Relaxed structures: F-43m CdTe(110) on P-4m2 AlGaAs2(112) [zincblende (110)]

3 cells of CdTe(110) on 2 of AlGaAs2(112), with [1-1-2] along [11-1]; the film is strained by +0.2% and +0.0% in the plane and +0.1% along its normal. The learned potential PET-MAD placed the film on the substrate, for up to three pairs of terminations. DFT then relaxed up to 6 Å on each side of the interface, with the rest of the substrate held and the rest of the film rigid, and the same atoms of each slab alone.

The interface (22 Al, 44 As, 30 Cd, 22 Ga and 30 Te atoms), relaxed in r2SCAN+rVV10:
148
Lattice="0 8.0066 0 -11.3021 0 0 0 0 57.6" pbc="T T F"
As -7.258 1.961 7.067
As -1.607 1.961 7.067
As -7.23 5.956 7.077
As -1.579 5.956 7.077
Al -6.07 7.971 7.741
Al -0.419 7.971 7.741
Ga -6.07 3.949 7.753
Ga -0.419 3.949 7.753
Ga -8.463 1.949 9.226
Ga -2.812 1.949 9.226
Al -8.463 5.964 9.201
Al -2.811 5.964 9.201
As -9.878 3.96 9.325
As -4.227 3.96 9.325
As -9.885 7.957 9.311
As -4.234 7.957 9.311
As -7.082 1.963 11.293
As -1.431 1.963 11.293
Al -5.661 3.962 11.321
Al -0.01 3.962 11.321
As -7.097 5.951 11.274
As -1.446 5.951 11.274
Ga -5.672 7.954 11.319
Ga -0.021 7.954 11.319
Al -8.477 1.95 13.302
Al -2.825 1.95 13.302
As -9.889 3.95 13.3
As -4.238 3.95 13.3
Ga -8.477 5.953 13.302
Ga -2.825 5.953 13.302
As -9.889 7.957 13.304
As -4.238 7.957 13.304
As -7.064 1.955 15.301
As -1.413 1.955 15.301
Ga -5.651 3.959 15.303
Ga 0 3.959 15.303
As -7.064 5.963 15.306
As -1.413 5.963 15.306
Al -5.651 7.962 15.303
Al 0 7.962 15.303
Ga -8.477 1.965 17.305
Ga -2.825 1.965 17.305
As -9.889 3.969 17.307
As -4.238 3.969 17.307
Al -8.477 5.968 17.305
Al -2.825 5.968 17.305
As -9.889 7.968 17.303
As -4.238 7.968 17.303
As -7.064 1.974 19.309
As -1.413 1.974 19.309
Al -5.651 3.974 19.307
Al 0 3.974 19.307
As -7.064 5.973 19.305
As -1.413 5.973 19.305
Ga -5.651 7.977 19.307
Ga 0 7.977 19.307
Al -8.477 1.98 21.308
Al -2.825 1.98 21.308
As -9.889 3.979 21.306
As -4.238 3.979 21.306
Ga -8.477 5.983 21.308
Ga -2.825 5.983 21.308
As -9.889 7.987 21.31
As -4.238 7.987 21.31
As -7.035 1.967 23.263
As -1.42 1.972 23.315
Ga -5.638 3.972 23.284
Ga -0.046 4.007 23.301
As -7.054 5.966 23.326
As -1.46 6.002 23.342
Al -5.625 7.963 23.35
Al -0.017 7.972 23.285
Ga -8.589 2.042 25.136
As -9.845 7.967 25.202
As -4.159 3.938 25.283
As -9.949 4.041 25.299
Ga -2.758 1.9 25.375
Al -8.426 5.984 25.371
Al -2.869 5.99 25.375
As -4.269 7.985 25.433
Al -6.063 4.056 26.71
As -7.299 2.049 27.164
As -1.247 5.91 27.239
Ga -5.923 0.044 27.281
Ga -11.039 7.951 27.318
As -1.336 1.837 27.357
Al -11.243 3.817 27.391
As -7.224 5.996 27.537
Cd -2.582 1.135 29.513
Cd -10.011 7.064 29.465
Cd -7.218 3.185 29.613
Te -9.904 4.074 29.696
Te -1.945 6.371 29.723
Te -5.368 0.881 29.8
Te -5.879 4.74 31.714
Cd -10.471 2.356 31.868
Cd -3.062 4.865 31.91
Cd -6.531 7.446 31.924
Te -1.945 2.303 31.971
Te -9.338 7.79 32.049
Te -5.747 0.935 34.181
Cd -2.921 0.935 34.181
Te -9.514 3.604 34.181
Cd -6.689 3.604 34.181
Cd -10.456 6.273 34.181
Te -1.979 6.273 34.181
Cd -10.456 2.269 36.491
Te -1.979 2.269 36.491
Te -5.747 4.938 36.491
Cd -2.921 4.938 36.491
Te -9.514 7.607 36.491
Cd -6.689 7.607 36.491
Te -5.747 0.935 38.802
Cd -2.921 0.935 38.802
Te -9.514 3.604 38.802
Cd -6.689 3.604 38.802
Cd -10.456 6.273 38.802
Te -1.979 6.273 38.802
Cd -10.456 2.269 41.113
Te -1.979 2.269 41.113
Te -5.747 4.938 41.113
Cd -2.921 4.938 41.113
Te -9.514 7.607 41.113
Cd -6.689 7.607 41.113
Te -5.747 0.935 43.423
Cd -2.921 0.935 43.423
Te -9.514 3.604 43.423
Cd -6.689 3.604 43.423
Cd -10.456 6.273 43.423
Te -1.979 6.273 43.423
Cd -10.456 2.269 45.734
Te -1.979 2.269 45.734
Te -5.747 4.938 45.734
Cd -2.921 4.938 45.734
Te -9.514 7.607 45.734
Cd -6.689 7.607 45.734
Te -5.719 0.977 47.997
Te -9.486 3.646 47.997
Te -1.951 6.315 47.997
Cd -2.884 0.988 48.122
Cd -6.651 3.657 48.122
Cd -10.419 6.326 48.122
Cd -10.731 1.886 49.737
Cd -3.196 4.555 49.737
Cd -6.963 7.223 49.737
Te -2.068 2.15 50.541
Te -5.836 4.819 50.541
Te -9.603 7.488 50.541

The strained slab of F-43m CdTe(110) alone (30 Cd and 30 Te atoms), relaxed in r2SCAN+rVV10:
60
Lattice="0 8.0066 0 -11.3021 0 0 0 0 34.56" pbc="T T F"
Te -5.84 0.821 6.695
Te -9.607 3.489 6.695
Te -2.072 6.158 6.695
Cd -3.198 0.558 7.498
Cd -6.965 3.226 7.498
Cd -10.732 5.895 7.498
Cd -10.42 2.333 9.116
Cd -2.886 5.002 9.116
Cd -6.653 7.671 9.116
Te -1.956 2.321 9.241
Te -5.724 4.99 9.241
Te -9.491 7.659 9.241
Te -5.751 0.945 11.505
Cd -2.925 0.945 11.505
Te -9.518 3.614 11.505
Cd -6.693 3.614 11.505
Cd -10.46 6.283 11.505
Te -1.984 6.283 11.505
Cd -10.46 2.28 13.815
Te -1.984 2.28 13.815
Te -5.751 4.949 13.815
Cd -2.925 4.949 13.815
Te -9.518 7.617 13.815
Cd -6.693 7.617 13.815
Te -5.751 0.945 16.126
Cd -2.925 0.945 16.126
Te -9.518 3.614 16.126
Cd -6.693 3.614 16.126
Cd -10.46 6.283 16.126
Te -1.984 6.283 16.126
Cd -10.46 2.28 18.436
Te -1.984 2.28 18.436
Te -5.751 4.949 18.436
Cd -2.925 4.949 18.436
Te -9.518 7.617 18.436
Cd -6.693 7.617 18.436
Te -5.751 0.945 20.747
Cd -2.925 0.945 20.747
Te -9.518 3.614 20.747
Cd -6.693 3.614 20.747
Cd -10.46 6.283 20.747
Te -1.984 6.283 20.747
Cd -10.46 2.28 23.057
Te -1.984 2.28 23.057
Te -5.751 4.949 23.057
Cd -2.925 4.949 23.057
Te -9.518 7.617 23.057
Cd -6.693 7.617 23.057
Te -5.723 0.988 25.32
Te -9.49 3.656 25.32
Te -1.956 6.325 25.32
Cd -2.888 0.999 25.446
Cd -6.656 3.668 25.446
Cd -10.423 6.336 25.446
Cd -10.735 1.896 27.061
Cd -3.2 4.565 27.061
Cd -6.968 7.234 27.061
Te -2.072 2.161 27.864
Te -5.84 4.829 27.864
Te -9.607 7.498 27.864
